Relaxed structures: R-3 Mo3Te4(10-11) on Fm-3m Au(111)

3 cells of Mo3Te4(10-11) on 20 of Au(111), with [1-210] along [1-21]; the film is strained by −1.5% and −2.0% in the plane and +0.8% along its normal. The learned potential PET-MAD placed the film on the substrate, for up to three pairs of terminations. DFT then relaxed up to 6 Å on each side of the interface, with the rest of the substrate held and the rest of the film rigid, and the same atoms of each slab alone.

The interface (100 Au, 36 Mo and 48 Te atoms), relaxed in r2SCAN+rVV10:
184
Lattice="0 10.0714 0 -14.5368 -5.0357 0 0 0 38.4" pbc="T T F"
Au -14.535 -3.36 7.156
Au -11.628 -3.36 7.156
Au -13.082 -0.842 7.156
Au -10.174 -0.842 7.156
Au -7.267 -0.842 7.156
Au -4.36 -0.842 7.156
Au -14.535 1.676 7.156
Au -11.628 1.676 7.156
Au -8.721 1.676 7.156
Au -5.813 1.676 7.156
Au -2.906 1.676 7.156
Au -13.082 4.194 7.156
Au -10.174 4.194 7.156
Au -7.267 4.194 7.156
Au -4.36 4.194 7.156
Au -1.452 4.194 7.156
Au -8.721 6.712 7.156
Au -5.813 6.712 7.156
Au -2.906 6.712 7.156
Au -1.452 9.229 7.156
Au -13.083 -2.522 9.584
Au -10.176 -2.522 9.584
Au -11.629 -0.004 9.584
Au -8.722 -0.004 9.584
Au -5.814 -0.004 9.584
Au -2.907 -0.004 9.584
Au -13.083 2.514 9.584
Au -10.176 2.514 9.584
Au -7.268 2.514 9.584
Au -4.361 2.514 9.584
Au -1.454 2.514 9.584
Au -11.629 5.032 9.584
Au -8.722 5.032 9.584
Au -5.814 5.032 9.584
Au -2.907 5.032 9.584
Au 0 5.032 9.584
Au -7.268 7.55 9.584
Au -4.361 7.55 9.584
Au -1.454 7.55 9.584
Au 0 10.067 9.584
Au -13.083 -4.196 11.955
Au -11.629 -1.679 11.955
Au -8.722 -1.679 11.955
Au -5.815 -1.679 11.955
Au -13.083 0.839 11.955
Au -10.176 0.839 11.955
Au -7.268 0.839 11.955
Au -4.361 0.839 11.955
Au -1.454 0.839 11.955
Au -11.629 3.357 11.955
Au -8.722 3.357 11.955
Au -5.815 3.357 11.955
Au -2.907 3.357 11.955
Au 0 3.357 11.955
Au -10.176 5.875 11.955
Au -7.268 5.875 11.955
Au -4.361 5.875 11.955
Au -1.454 5.875 11.955
Au -2.907 8.393 11.955
Au 0 8.393 11.955
Au -14.523 -3.315 14.249
Au -11.624 -3.354 14.302
Au -7.231 -0.877 14.342
Au -13.099 -0.793 14.341
Au -10.204 -0.839 14.316
Au -11.63 1.675 14.329
Au -8.74 1.68 14.276
Au -5.821 1.651 14.31
Au -2.892 1.658 14.316
Au -13.046 4.17 14.314
Au -7.298 4.189 14.283
Au -4.352 4.157 14.291
Au -1.431 4.217 14.338
Au -8.701 6.7 14.312
Au -5.801 6.713 14.289
Au -2.921 6.734 14.288
Au -0.01 6.717 14.313
Au -1.478 9.247 14.304
Au -4.36 -0.803 14.376
Au -10.161 4.212 14.354
Au -14.518 -4.874 16.494
Au -5.873 4.997 16.548
Au -10.155 -2.616 16.614
Au -8.649 0.085 16.553
Au -4.311 2.353 16.626
Au -2.898 5.095 16.609
Au -1.509 7.564 16.647
Au -13.046 -2.463 16.692
Au -13.073 2.43 16.679
Au -7.285 2.528 16.654
Au -10.172 2.551 16.694
Au -1.432 2.587 16.655
Au -11.608 5.045 16.72
Au -7.252 7.468 16.727
Au -4.357 7.56 16.697
Au -11.694 -0.028 16.761
Au -2.91 -0.058 16.937
Au -5.8 -0.05 16.856
Au -8.706 4.988 16.944
Au -0.007 5.038 16.951
Te -14.353 3.762 18.801
Te -4.646 3.87 18.84
Te -9.562 -1.176 18.855
Te -6.066 7.017 19.344
Te -10.853 1.915 19.391
Te -1.197 1.928 19.365
Mo -13.488 1.221 19.591
Mo -3.853 1.257 19.583
Mo -8.731 6.328 19.601
Te -6.521 0.628 19.655
Te -1.618 5.628 19.673
Te -11.38 5.654 19.683
Te -8.133 3.787 20.406
Te -3.279 8.798 20.421
Te -12.978 -1.294 20.454
Mo -7.78 -1.607 20.893
Mo -12.603 3.404 20.884
Mo -2.916 3.409 20.883
Mo -5.568 2.778 21.121
Mo -0.71 7.789 21.125
Mo -10.421 -2.253 21.169
Mo -11.947 0.962 21.747
Mo -2.275 0.962 21.723
Mo -7.123 6.014 21.718
Mo -4.871 0.349 21.947
Mo -9.716 5.381 21.965
Mo -0.015 5.372 21.97
Te -9.361 0.018 22.427
Te -14.216 5.038 22.391
Te -4.524 5.05 22.392
Te -6.174 -1.848 23.159
Te -11.022 3.189 23.167
Te -1.333 3.178 23.167
Mo -8.795 -2.539 23.28
Mo -13.638 2.497 23.271
Mo -3.953 2.497 23.264
Te -11.437 -3.162 23.516
Te -6.593 1.898 23.48
Te -1.744 6.924 23.484
Te -12.833 -0.017 24.146
Te -3.142 -0.017 24.146
Te -7.988 5.019 24.146
Te -9.062 -1.372 25.845
Te -13.908 3.664 25.845
Te -4.216 3.664 25.845
Te -10.434 1.811 26.512
Te -0.743 1.811 26.512
Te -5.589 6.847 26.512
Mo -13.074 1.161 26.711
Mo -3.383 1.161 26.711
Mo -8.228 6.197 26.711
Te -6.011 0.476 26.8
Te -10.857 5.512 26.8
Te -1.166 5.512 26.8
Te -12.555 -1.386 27.653
Te -7.71 3.65 27.653
Te -2.864 8.686 27.653
Mo -7.311 -1.717 27.998
Mo -12.156 3.319 27.998
Mo -2.465 3.319 27.998
Mo -9.971 -2.351 28.231
Mo -5.125 2.685 28.231
Mo -0.279 7.72 28.231
Mo -11.517 0.899 28.851
Mo -1.826 0.899 28.851
Mo -6.672 5.935 28.851
Mo -14.138 0.286 29.127
Mo -4.447 0.286 29.127
Mo -9.293 5.322 29.127
Te -8.936 -0.046 29.49
Te -13.781 4.99 29.49
Te -4.09 4.99 29.49
Mo -8.412 -2.592 30.317
Mo -13.258 2.444 30.317
Mo -3.567 2.444 30.317
Te -5.756 -1.911 30.371
Te -10.601 3.124 30.371
Te -0.91 3.124 30.371
Te -11.019 -3.185 30.64
Te -6.173 1.851 30.64
Te -1.328 6.886 30.64
Te -12.424 0.055 31.298
Te -2.732 0.055 31.298
Te -7.578 5.09 31.298

The strained slab of R-3 Mo3Te4(10-11) alone (36 Mo and 48 Te atoms), relaxed in r2SCAN+rVV10:
84
Lattice="0 10.0714 0 -14.5368 -5.0357 0 0 0 25.6" pbc="T T F"
Te -9.433 -1.382 6.526
Te -14.278 3.654 6.526
Te -4.587 3.654 6.526
Te -10.901 1.785 7.15
Te -1.21 1.785 7.15
Te -6.056 6.821 7.15
Te -6.444 0.532 7.473
Mo -13.508 1.241 7.463
Mo -3.817 1.241 7.463
Te -11.289 5.568 7.473
Te -1.598 5.568 7.473
Mo -8.663 6.277 7.463
Te -12.946 -1.316 8.198
Te -8.1 3.72 8.198
Te -3.255 8.755 8.198
Mo -7.712 -1.668 8.705
Mo -12.558 3.368 8.705
Mo -2.867 3.368 8.705
Mo -10.352 -2.262 8.952
Mo -5.506 2.773 8.952
Mo -0.661 7.809 8.952
Mo -11.915 0.925 9.55
Mo -2.224 0.925 9.55
Mo -7.07 5.96 9.55
Mo -4.856 0.303 9.779
Mo -9.701 5.339 9.779
Mo -0.01 5.339 9.779
Te -9.328 -0.028 10.188
Te -14.174 5.008 10.188
Te -4.483 5.008 10.188
Te -6.135 -1.897 10.979
Te -10.981 3.139 10.979
Te -1.29 3.139 10.979
Mo -8.767 -2.59 11.095
Mo -13.613 2.445 11.095
Mo -3.921 2.446 11.095
Te -11.416 -3.204 11.284
Te -6.57 1.831 11.284
Te -1.724 6.867 11.284
Te -12.808 -0.061 11.946
Te -3.117 -0.061 11.946
Te -7.962 4.975 11.946
Te -9.037 -1.416 13.645
Te -13.882 3.62 13.645
Te -4.191 3.62 13.645
Te -10.409 1.767 14.312
Te -0.718 1.767 14.312
Te -5.563 6.802 14.312
Mo -13.048 1.117 14.512
Mo -3.357 1.117 14.512
Mo -8.203 6.152 14.512
Te -5.986 0.432 14.601
Te -10.831 5.467 14.601
Te -1.14 5.467 14.601
Te -12.53 -1.43 15.454
Te -7.684 3.606 15.454
Te -2.839 8.641 15.454
Mo -7.285 -1.761 15.798
Mo -12.131 3.275 15.798
Mo -2.439 3.275 15.798
Mo -9.945 -2.395 16.032
Mo -5.099 2.64 16.032
Mo -0.254 7.676 16.032
Mo -11.492 0.855 16.651
Mo -1.801 0.855 16.651
Mo -6.646 5.891 16.651
Mo -14.113 0.242 16.927
Mo -4.421 0.242 16.927
Mo -9.267 5.277 16.927
Te -8.91 -0.09 17.29
Te -13.756 4.945 17.29
Te -4.064 4.945 17.29
Mo -8.387 -2.636 18.118
Mo -13.233 2.399 18.118
Mo -3.541 2.399 18.118
Te -5.73 -1.956 18.171
Te -10.576 3.08 18.171
Te -0.885 3.08 18.171
Te -10.993 -3.229 18.44
Te -6.148 1.806 18.44
Te -1.302 6.842 18.44
Te -12.398 0.01 19.098
Te -2.707 0.01 19.098
Te -7.553 5.046 19.098
